Relaxed surfaces of NiAu8 (I4/mmm)

Miller indices refer to the conventional cell with roughly a = 8.6 Å, c = 4.0 Å. A slab's termination, or an adsorbate's site, needn't be the most stable one. Unless it was free, the lattice is the bulk crystal's, which may come from another functional.

A (301) slab with CO2H added as an adsorbate (32 Au, 1 C, 1 H, 4 Ni and 2 O atoms), relaxed in RPBE with the first 18 atoms held:
40
Lattice="8.7275 0 0 4.1959 7.6527 0 0 0 21.4708" pbc="T T F"
Au 5.676 1.688 5.838
Au 4.208 4.165 5.838
Au 8.728 1.648 5.903
Au 7.162 4.241 5.86
Au 10.094 4.189 5.852
Au 8.526 6.837 5.852
Au 11.492 6.805 5.909
Au 5.641 6.861 5.903
Ni 2.867 1.698 6.13
Ni 0.017 0.01 8.288
Au 2.874 0.02 8.285
Au 1.399 2.511 8.285
Au 7.253 2.508 8.276
Au 4.314 2.555 8.304
Au 8.653 5.124 8.317
Au 5.686 5.154 8.276
Au 11.526 5.172 8.34
Au 10.076 7.62 8.34
Au 7.344 0.848 10.621
Au 1.494 0.874 10.64
Au 4.255 6.041 10.615
Au 4.461 0.849 10.683
Au 2.88 3.48 10.666
Au 5.831 3.459 10.672
Au 8.706 3.512 10.736
Au 7.262 5.968 10.718
Ni 10.1 5.988 10.664
Au 10.207 4.392 13.007
Au 3.014 1.771 13.076
Au 8.832 1.767 13.071
Au 5.975 1.872 13.119
Au 4.437 4.34 13.086
Au 8.718 6.826 13.051
Au 5.816 6.85 13.122
Au 11.586 6.892 13.061
Ni 7.216 4.379 13.22
C 7.372 4.346 15.115
H 5.544 4.789 15.329
O 8.463 4.084 15.58
O 6.313 4.61 15.913

A (301) slab with CO2H added as an adsorbate (32 Au, 1 C, 1 H, 4 Ni and 2 O atoms), relaxed in RPBE with the first 18 atoms held:
40
Lattice="8.7275 0 0 4.1959 7.6527 0 0 0 21.4708" pbc="T T F"
Au 5.676 1.688 5.838
Au 4.208 4.165 5.838
Au 8.728 1.648 5.903
Au 7.162 4.241 5.86
Au 10.094 4.189 5.852
Au 8.526 6.837 5.852
Au 11.492 6.805 5.909
Au 5.641 6.861 5.903
Ni 2.867 1.698 6.13
Ni 0.017 0.01 8.288
Au 2.874 0.02 8.285
Au 1.399 2.511 8.285
Au 7.253 2.508 8.276
Au 4.314 2.555 8.304
Au 8.653 5.124 8.317
Au 5.686 5.154 8.276
Au 11.526 5.172 8.34
Au 10.076 7.62 8.34
Au 1.477 0.893 10.622
Au 7.328 0.859 10.61
Au 2.896 3.461 10.641
Au 4.23 6.04 10.621
Ni 10.067 6.013 10.645
Au 5.828 3.444 10.697
Au 8.712 3.537 10.708
Au 7.213 5.96 10.743
Au 4.451 0.771 10.756
Ni 7.207 4.258 13.012
Au 10.235 4.407 12.957
Au 11.492 6.936 13.024
Au 2.93 1.837 13.095
Au 5.87 1.861 13.144
Au 8.725 1.88 13.096
Au 4.43 4.379 13.093
Au 5.632 6.984 13.057
Au 8.59 6.869 13.191
O 7.52 4.801 14.96
C 8.064 5.918 14.971
H 8.729 7.341 16.018
O 8.305 6.476 16.173

A (301) slab (32 Au and 4 Ni atoms), relaxed in RPBE with the first 18 atoms held:
36
Lattice="8.7275 0 0 4.1959 7.6527 0 0 0 21.4708" pbc="T T F"
Au 5.676 1.688 5.838
Au 4.208 4.165 5.838
Au 8.728 1.648 5.903
Au 7.162 4.241 5.86
Au 10.094 4.189 5.852
Au 8.526 6.837 5.852
Au 11.492 6.805 5.909
Au 5.641 6.861 5.903
Ni 2.867 1.698 6.13
Ni 0.017 0.01 8.288
Au 2.874 0.02 8.285
Au 1.399 2.511 8.285
Au 7.253 2.508 8.276
Au 4.314 2.555 8.304
Au 8.653 5.124 8.317
Au 5.686 5.154 8.276
Au 11.526 5.172 8.34
Au 10.076 7.62 8.34
Au 7.335 0.827 10.628
Au 4.252 6.033 10.628
Au 4.446 0.845 10.691
Au 1.48 0.875 10.652
Au 5.815 3.443 10.667
Au 2.88 3.49 10.69
Au 8.73 3.485 10.688
Au 7.253 5.978 10.689
Ni 10.109 5.985 10.668
Ni 7.265 4.298 12.849
Au 2.975 1.762 13.092
Au 5.932 1.836 13.128
Au 8.774 1.809 13.119
Au 4.467 4.318 13.13
Au 10.14 4.357 13.059
Au 5.804 6.825 13.122
Au 8.694 6.791 13.06
Au 11.573 6.853 13.067

A (301) slab with CO2H added as an adsorbate (32 Au, 1 C, 1 H, 4 Ni and 2 O atoms), relaxed in RPBE with the first 18 atoms held:
40
Lattice="8.7275 0 0 4.1959 7.6527 0 0 0 21.4708" pbc="T T F"
Au 5.676 1.688 5.838
Au 4.208 4.165 5.838
Au 8.728 1.648 5.903
Au 7.162 4.241 5.86
Au 10.094 4.189 5.852
Au 8.526 6.837 5.852
Au 11.492 6.805 5.909
Au 5.641 6.861 5.903
Ni 2.867 1.698 6.13
Ni 0.017 0.01 8.288
Au 2.874 0.02 8.285
Au 1.399 2.511 8.285
Au 7.253 2.508 8.276
Au 4.314 2.555 8.304
Au 8.653 5.124 8.317
Au 5.686 5.154 8.276
Au 11.526 5.172 8.34
Au 10.076 7.62 8.34
Au 7.339 0.847 10.614
Au 1.487 0.885 10.628
Au 2.89 3.486 10.648
Au 4.256 6.038 10.607
Au 4.45 0.815 10.709
Au 5.842 3.459 10.691
Au 8.716 3.512 10.715
Au 7.257 5.957 10.743
Ni 10.08 6.016 10.68
Au 10.216 4.369 13.004
Au 11.58 6.884 13.039
Au 2.975 1.808 13.065
Au 5.93 1.832 13.09
Au 8.788 1.812 13.092
Au 4.446 4.345 13.086
Ni 7.285 4.307 13.074
Au 8.708 6.824 13.091
Au 5.741 6.901 13.054
O 7.36 4.425 15.005
O 8.341 6.467 15.41
C 7.811 5.374 15.737
H 7.707 5.181 16.826

A (301) slab with CO2H added as an adsorbate (32 Au, 1 C, 1 H, 4 Ni and 2 O atoms), relaxed in RPBE with the first 18 atoms held:
40
Lattice="8.7275 0 0 4.1959 7.6527 0 0 0 21.4708" pbc="T T F"
Au 5.676 1.688 5.838
Au 4.208 4.165 5.838
Au 8.728 1.648 5.903
Au 7.162 4.241 5.86
Au 10.094 4.189 5.852
Au 8.526 6.837 5.852
Au 11.492 6.805 5.909
Au 5.641 6.861 5.903
Ni 2.867 1.698 6.13
Ni 0.017 0.01 8.288
Au 2.874 0.02 8.285
Au 1.399 2.511 8.285
Au 7.253 2.508 8.276
Au 4.314 2.555 8.304
Au 8.653 5.124 8.317
Au 5.686 5.154 8.276
Au 11.526 5.172 8.34
Au 10.076 7.62 8.34
Au 7.34 0.818 10.602
Au 1.469 0.871 10.616
Au 4.257 6.006 10.637
Au 4.431 0.832 10.662
Au 5.82 3.447 10.703
Au 2.882 3.487 10.701
Au 8.698 3.489 10.723
Au 7.252 5.94 10.716
Ni 10.097 5.951 10.657
Au 5.927 1.744 13.043
Au 10.143 4.356 13.047
Au 8.696 6.8 13.043
Au 11.556 6.845 13.045
Au 2.968 1.733 13.061
Au 8.788 1.768 13.093
Au 4.412 4.306 13.118
Ni 7.285 4.27 13.068
Au 5.774 6.87 13.054
O 7.175 4.301 14.996
O 4.918 4.272 15.444
C 6.138 4.288 15.748
H 6.379 4.293 16.832
